Computed properties of RuRh2Ga3 (P-3m1)

The starting structure is a guess, made by putting other elements into another crystal's structure, and relaxing or resizing it with learned potentials.

Method
Our DFT code relaxed the cell in r2SCAN, with our DFT code's soft PAW datasets, plane waves to 500 eV, Gaussian smearing of 0.1 eV. A copy was also relaxed with PBEsol (our DFT code), the machine-learned potential SevenNet-l3i5 and the hybrid HSE06 (our DFT code).

Computing times, on virtual CPUs of a shared Intel Xeon server
Method | k-points | One run
r2SCAN (our DFT code) | 9×9×3 | 1.7 min on 1 CPU
r2SCAN (VASP) | 9×9×3 | not given
PBEsol (our DFT code) | 9×9×3 | 68 s on 1 CPU
MS2 (VASP) | 9×9×3 | not given
mTASK (VASP) | 9×9×3 | not given
HSE06 (our DFT code) | 9×9×3 | 75 s on 8 CPUs
SevenNet-l3i5 | n/a | under 1 s on 1 CPU
One run is the wall time to compute the 12-atom cell from scratch, at fixed geometry with those k-points, plus any analysis of its bands, orbitals and charges, which differs between methods.

HSE06 tends to make a metal's bands too wide and its moments too large, so a GGA is often nearer to measurement. The density of states is a broadened average over interpolated bands, and can be 20% or more from the value at the Fermi level itself.

Structure
data_RuRh2Ga3
_symmetry_space_group_name_H-M 'P-3m1'
_symmetry_Int_Tables_number 164
_cell_length_a 4.237
_cell_length_b 4.237
_cell_length_c 10.388
_cell_angle_alpha 90
_cell_angle_beta 90
_cell_angle_gamma 120
loop_
_atom_site_label
_atom_site_fract_x
_atom_site_fract_y
_atom_site_fract_z
Ga1 0 0 0.2481
Ga2 0.6667 0.3333 0.4147
Ga3 0.3333 0.6667 0.0832
Ru1 0.6667 0.3333 0.1684
Rh1 0 0 0
Rh2 0 0 0.5
Rh3 0.3333 0.6667 0.3367

Stability
At 0 K, PBEsol finds no imaginary vibration at the zone centre.

Properties
Property | Method and value
Formation energy (eV/atom) | r2SCAN gives −0.642, PBEsol gives −0.618, SevenNet-l3i5 gives −0.600, HSE06 gives −0.833
Bulk modulus (GPa) | PBEsol gives 220, SevenNet-l3i5 gives 188
Density of states within 0.4 eV of E_F (states/eV per atom) | r2SCAN gives 0.22, PBEsol gives 0.25, HSE06 gives 0.16
Shear modulus (GPa) | PBEsol gives 98, SevenNet-l3i5 gives 32